Relaxed structures from a DFT study of CH2C(CH)OH adsorbed on Pt(111)

They can include metastable forms and reference structures, such as a clean host or a free molecule. Learned potentials proposed many of the starting structures, and made any amorphous part.

A slab (C3H4OPt76), relaxed in rev-vdW-DF2 with the first 38 atoms held:
84
Lattice="12.1874 0 0 -6.0937 10.5546 0 0 0 22.5" pbc="T T F"
Pt 0 0 6
Pt 4.811 0.555 6
Pt 9.622 1.111 6
Pt 2.245 1.667 6
Pt 7.056 2.222 6
Pt -0.321 2.777 6
Pt 4.49 3.333 6
Pt 9.301 3.889 6
Pt 1.924 4.444 6
Pt 6.735 5 6
Pt -0.641 5.555 6
Pt 4.169 6.111 6
Pt -3.207 6.666 6
Pt 1.604 7.222 6
Pt 6.414 7.777 6
Pt -0.962 8.333 6
Pt 3.849 8.888 6
Pt -3.528 9.444 6
Pt 1.283 9.999 6
Pt 3.207 0.37 8.283
Pt 8.018 0.926 8.283
Pt 0.641 1.481 8.283
Pt 5.452 2.037 8.283
Pt 10.263 2.592 8.283
Pt 2.886 3.148 8.283
Pt 7.697 3.703 8.283
Pt 0.321 4.259 8.283
Pt 5.132 4.814 8.283
Pt -2.245 5.37 8.283
Pt 2.566 5.925 8.283
Pt 7.377 6.481 8.283
Pt 0 7.036 8.283
Pt 4.811 7.592 8.283
Pt -2.566 8.147 8.283
Pt 2.245 8.703 8.283
Pt -5.132 9.258 8.283
Pt -0.321 9.814 8.283
Pt 4.49 10.369 8.283
Pt 1.604 0.189 10.531
Pt 6.413 0.747 10.529
Pt 11.222 1.289 10.529
Pt 3.861 1.868 10.541
Pt 8.656 2.403 10.531
Pt 1.287 2.966 10.534
Pt -1.279 4.077 10.527
Pt 3.537 4.636 10.534
Pt 0.95 5.744 10.535
Pt 3.203 7.407 10.535
Pt 0.62 8.509 10.537
Pt -1.925 9.632 10.533
Pt 2.887 10.175 10.529
Pt 6.112 3.556 10.573
Pt 8.341 5.195 10.559
Pt 5.793 6.312 10.608
Pt -1.65 6.85 10.594
Pt -4.173 7.955 10.589
Pt 5.471 9.043 10.59
Pt -0.006 0.082 12.825
Pt 4.818 0.569 12.83
Pt 9.617 1.105 12.834
Pt 2.26 1.702 12.829
Pt 7.059 2.19 12.835
Pt -0.3 2.798 12.829
Pt 4.506 3.356 12.844
Pt 9.356 3.83 12.797
Pt 1.929 4.457 12.83
Pt -0.625 5.554 12.842
Pt 4.129 6.12 12.811
Pt 1.581 7.238 12.835
Pt -0.981 8.329 12.848
Pt 3.794 8.916 12.838
Pt -3.5 9.497 12.796
Pt 1.266 9.999 12.824
Pt 6.78 4.934 12.934
Pt -3.2 6.643 12.995
Pt 6.34 7.915 13
C 7.766 5.925 14.466
C 6.745 6.795 15.065
C 6.778 8.217 15.084
H -4.432 8.703 15.142
H 8.25 5.23 15.171
H 5.64 5.283 15.441
H 5.968 8.71 15.627
O 5.734 6.216 15.742

A slab (C3H4OPt76), relaxed in rev-vdW-DF2 with the first 38 atoms held:
84
Lattice="12.1874 0 0 -6.0937 10.5546 0 0 0 22.5" pbc="T T F"
Pt 0 0 6
Pt 4.811 0.555 6
Pt 9.622 1.111 6
Pt 2.245 1.667 6
Pt 7.056 2.222 6
Pt -0.321 2.777 6
Pt 4.49 3.333 6
Pt 9.301 3.889 6
Pt 1.924 4.444 6
Pt 6.735 5 6
Pt -0.641 5.555 6
Pt 4.169 6.111 6
Pt -3.207 6.666 6
Pt 1.604 7.222 6
Pt 6.414 7.777 6
Pt -0.962 8.333 6
Pt 3.849 8.888 6
Pt -3.528 9.444 6
Pt 1.283 9.999 6
Pt 3.207 0.37 8.283
Pt 8.018 0.926 8.283
Pt 0.641 1.481 8.283
Pt 5.452 2.037 8.283
Pt 10.263 2.592 8.283
Pt 2.886 3.148 8.283
Pt 7.697 3.703 8.283
Pt 0.321 4.259 8.283
Pt 5.132 4.814 8.283
Pt -2.245 5.37 8.283
Pt 2.566 5.925 8.283
Pt 7.377 6.481 8.283
Pt 0 7.036 8.283
Pt 4.811 7.592 8.283
Pt -2.566 8.147 8.283
Pt 2.245 8.703 8.283
Pt -5.132 9.258 8.283
Pt -0.321 9.814 8.283
Pt 4.49 10.369 8.283
Pt 1.609 0.18 10.536
Pt 6.428 0.724 10.53
Pt 11.226 1.282 10.541
Pt 3.856 1.86 10.538
Pt 8.665 2.381 10.538
Pt 1.291 2.961 10.527
Pt 6.096 3.507 10.54
Pt -1.281 4.061 10.532
Pt 8.335 5.172 10.536
Pt -1.597 6.841 10.537
Pt -4.159 7.955 10.518
Pt -1.912 9.624 10.53
Pt 3.547 4.663 10.604
Pt 0.972 5.741 10.556
Pt 5.757 6.284 10.566
Pt 3.21 7.404 10.58
Pt 0.659 8.493 10.567
Pt 5.446 9.063 10.555
Pt 2.91 10.143 10.595
Pt 0.025 0.007 12.829
Pt 4.814 0.553 12.829
Pt 9.621 1.113 12.85
Pt 2.259 1.657 12.831
Pt 7.059 2.221 12.836
Pt -0.326 2.759 12.831
Pt 4.5 3.319 12.847
Pt 9.304 3.873 12.83
Pt 1.9 4.387 12.82
Pt 6.756 4.975 12.835
Pt -0.664 5.523 12.824
Pt -3.182 6.646 12.833
Pt 6.521 7.774 12.776
Pt -0.975 8.338 12.828
Pt -3.503 9.449 12.828
Pt 1.259 10.022 12.833
Pt 1.536 7.193 12.924
Pt 4.159 6.096 12.994
Pt 3.837 8.93 12.965
C 4.311 7.659 14.46
C 1.873 7.102 14.97
H 5.257 7.789 15.011
C 3.318 6.852 15.109
H 1.606 8.107 15.332
H 1.273 6.325 15.458
H 4.609 5.834 16.102
O 3.645 6.006 16.11

A slab (C3H4OPt76), relaxed in rev-vdW-DF2 with the first 38 atoms held:
84
Lattice="12.1874 0 0 -6.0937 10.5546 0 0 0 22.5" pbc="T T F"
Pt 0 0 6
Pt 4.811 0.555 6
Pt 9.622 1.111 6
Pt 2.245 1.667 6
Pt 7.056 2.222 6
Pt -0.321 2.777 6
Pt 4.49 3.333 6
Pt 9.301 3.889 6
Pt 1.924 4.444 6
Pt 6.735 5 6
Pt -0.641 5.555 6
Pt 4.169 6.111 6
Pt -3.207 6.666 6
Pt 1.604 7.222 6
Pt 6.414 7.777 6
Pt -0.962 8.333 6
Pt 3.849 8.888 6
Pt -3.528 9.444 6
Pt 1.283 9.999 6
Pt 3.207 0.37 8.283
Pt 8.018 0.926 8.283
Pt 0.641 1.481 8.283
Pt 5.452 2.037 8.283
Pt 10.263 2.592 8.283
Pt 2.886 3.148 8.283
Pt 7.697 3.703 8.283
Pt 0.321 4.259 8.283
Pt 5.132 4.814 8.283
Pt -2.245 5.37 8.283
Pt 2.566 5.925 8.283
Pt 7.377 6.481 8.283
Pt 0 7.036 8.283
Pt 4.811 7.592 8.283
Pt -2.566 8.147 8.283
Pt 2.245 8.703 8.283
Pt -5.132 9.258 8.283
Pt -0.321 9.814 8.283
Pt 4.49 10.369 8.283
Pt 6.413 0.73 10.531
Pt 11.226 1.287 10.528
Pt 3.841 1.852 10.539
Pt 8.661 2.402 10.536
Pt 1.273 2.967 10.53
Pt 6.09 3.511 10.519
Pt -1.291 4.078 10.54
Pt 3.524 4.637 10.537
Pt 0.942 5.748 10.539
Pt 3.204 7.408 10.541
Pt 0.628 8.514 10.53
Pt 2.901 10.172 10.537
Pt 1.605 0.175 10.556
Pt 8.342 5.195 10.555
Pt 5.779 6.313 10.562
Pt -1.644 6.851 10.595
Pt -4.166 7.962 10.58
Pt 5.48 9.037 10.605
Pt -1.947 9.627 10.567
Pt -0.031 0.067 12.823
Pt 4.828 0.577 12.825
Pt 9.616 1.114 12.837
Pt 2.23 1.719 12.824
Pt 7.059 2.207 12.827
Pt -0.332 2.806 12.834
Pt 4.468 3.338 12.832
Pt 9.3 3.872 12.83
Pt 1.911 4.466 12.826
Pt 6.688 4.92 12.775
Pt -0.636 5.567 12.849
Pt 4.15 6.12 12.832
Pt 1.612 7.234 12.836
Pt -0.925 8.353 12.832
Pt 1.29 10.008 12.829
Pt 3.842 8.902 12.852
Pt -3.512 9.531 12.922
Pt -3.161 6.665 12.968
Pt 6.416 7.811 12.994
C 7.691 6.886 14.463
H 7.332 6.003 15.014
C -3.771 9.281 14.966
C 7.478 8.153 15.102
H -2.769 9.01 15.332
H -4.146 10.19 15.453
H 5.942 7.547 16.084
O 6.575 8.293 16.098

A slab (C3H4OPt76), relaxed in rev-vdW-DF2 with the first 38 atoms held:
84
Lattice="12.1874 0 0 -6.0937 10.5546 0 0 0 22.5" pbc="T T F"
Pt 0 0 6
Pt 4.811 0.555 6
Pt 9.622 1.111 6
Pt 2.245 1.667 6
Pt 7.056 2.222 6
Pt -0.321 2.777 6
Pt 4.49 3.333 6
Pt 9.301 3.889 6
Pt 1.924 4.444 6
Pt 6.735 5 6
Pt -0.641 5.555 6
Pt 4.169 6.111 6
Pt -3.207 6.666 6
Pt 1.604 7.222 6
Pt 6.414 7.777 6
Pt -0.962 8.333 6
Pt 3.849 8.888 6
Pt -3.528 9.444 6
Pt 1.283 9.999 6
Pt 3.207 0.37 8.283
Pt 8.018 0.926 8.283
Pt 0.641 1.481 8.283
Pt 5.452 2.037 8.283
Pt 10.263 2.592 8.283
Pt 2.886 3.148 8.283
Pt 7.697 3.703 8.283
Pt 0.321 4.259 8.283
Pt 5.132 4.814 8.283
Pt -2.245 5.37 8.283
Pt 2.566 5.925 8.283
Pt 7.377 6.481 8.283
Pt 0 7.036 8.283
Pt 4.811 7.592 8.283
Pt -2.566 8.147 8.283
Pt 2.245 8.703 8.283
Pt -5.132 9.258 8.283
Pt -0.321 9.814 8.283
Pt 4.49 10.369 8.283
Pt 1.621 0.193 10.537
Pt 6.412 0.733 10.539
Pt 11.238 1.318 10.531
Pt 3.855 1.83 10.546
Pt 8.659 2.411 10.532
Pt 6.077 3.513 10.536
Pt 8.335 5.182 10.536
Pt 5.767 6.295 10.526
Pt 3.198 7.411 10.542
Pt -4.167 7.968 10.53
Pt 5.455 9.085 10.529
Pt 2.888 10.19 10.539
Pt 1.303 2.996 10.592
Pt -1.276 4.096 10.566
Pt 3.501 4.624 10.573
Pt 0.956 5.742 10.576
Pt -1.597 6.857 10.562
Pt 0.642 8.511 10.565
Pt -1.893 9.587 10.597
Pt 0.006 0.026 12.825
Pt 4.813 0.539 12.85
Pt 9.625 1.12 12.829
Pt 2.251 1.675 12.841
Pt 7.043 2.221 12.83
Pt -0.33 2.782 12.83
Pt 4.482 3.335 12.835
Pt 9.251 3.869 12.837
Pt 6.713 4.993 12.829
Pt 4.207 6.122 12.809
Pt -3.281 6.676 12.815
Pt 6.414 7.801 12.824
Pt 3.886 8.92 12.831
Pt -3.529 9.449 12.837
Pt 1.295 10.033 12.836
Pt -0.764 5.517 12.899
Pt 1.695 7.27 12.864
Pt 1.899 4.504 13.027
Pt -0.923 8.301 13.032
C -0.407 6.814 14.416
C 1.026 6.698 14.812
C 1.616 5.322 14.944
H -1.138 6.877 15.242
H 0.926 4.609 15.422
H 2.585 5.365 15.457
H 1.113 8.457 15.595
O 1.497 7.571 15.767

A slab (C3H4OPt76), relaxed in rev-vdW-DF2 with the first 38 atoms held:
84
Lattice="12.1874 0 0 -6.0937 10.5546 0 0 0 22.5" pbc="T T F"
Pt 0 0 6
Pt 4.811 0.555 6
Pt 9.622 1.111 6
Pt 2.245 1.667 6
Pt 7.056 2.222 6
Pt -0.321 2.777 6
Pt 4.49 3.333 6
Pt 9.301 3.889 6
Pt 1.924 4.444 6
Pt 6.735 5 6
Pt -0.641 5.555 6
Pt 4.169 6.111 6
Pt -3.207 6.666 6
Pt 1.604 7.222 6
Pt 6.414 7.777 6
Pt -0.962 8.333 6
Pt 3.849 8.888 6
Pt -3.528 9.444 6
Pt 1.283 9.999 6
Pt 3.207 0.37 8.283
Pt 8.018 0.926 8.283
Pt 0.641 1.481 8.283
Pt 5.452 2.037 8.283
Pt 10.263 2.592 8.283
Pt 2.886 3.148 8.283
Pt 7.697 3.703 8.283
Pt 0.321 4.259 8.283
Pt 5.132 4.814 8.283
Pt -2.245 5.37 8.283
Pt 2.566 5.925 8.283
Pt 7.377 6.481 8.283
Pt 0 7.036 8.283
Pt 4.811 7.592 8.283
Pt -2.566 8.147 8.283
Pt 2.245 8.703 8.283
Pt -5.132 9.258 8.283
Pt -0.321 9.814 8.283
Pt 4.49 10.369 8.283
Pt 6.413 0.73 10.531
Pt 11.226 1.287 10.528
Pt 3.841 1.852 10.539
Pt 8.661 2.402 10.536
Pt 1.273 2.967 10.53
Pt 6.09 3.511 10.519
Pt -1.291 4.078 10.54
Pt 3.524 4.636 10.537
Pt 0.941 5.748 10.539
Pt 3.203 7.408 10.541
Pt 0.628 8.514 10.53
Pt 2.9 10.172 10.537
Pt 1.605 0.175 10.556
Pt 8.342 5.195 10.555
Pt 5.779 6.313 10.562
Pt -1.644 6.851 10.596
Pt -4.166 7.961 10.58
Pt 5.48 9.037 10.605
Pt -1.947 9.627 10.567
Pt -0.031 0.066 12.824
Pt 4.828 0.577 12.825
Pt 9.616 1.115 12.837
Pt 2.23 1.719 12.824
Pt 7.059 2.208 12.827
Pt -0.332 2.806 12.834
Pt 4.467 3.338 12.832
Pt 9.3 3.872 12.83
Pt 1.911 4.466 12.826
Pt 6.688 4.92 12.775
Pt -0.636 5.567 12.849
Pt 4.15 6.12 12.832
Pt 1.612 7.234 12.836
Pt -0.924 8.353 12.833
Pt 1.29 10.008 12.829
Pt 3.841 8.902 12.852
Pt -3.512 9.531 12.922
Pt -3.161 6.665 12.968
Pt 6.415 7.811 12.993
C 7.691 6.888 14.463
H 7.331 6.003 15.012
C -3.77 9.282 14.966
C -4.708 8.154 15.103
H -2.768 9.01 15.33
H -4.144 10.19 15.454
H 5.949 7.544 16.094
O 6.578 8.294 16.101
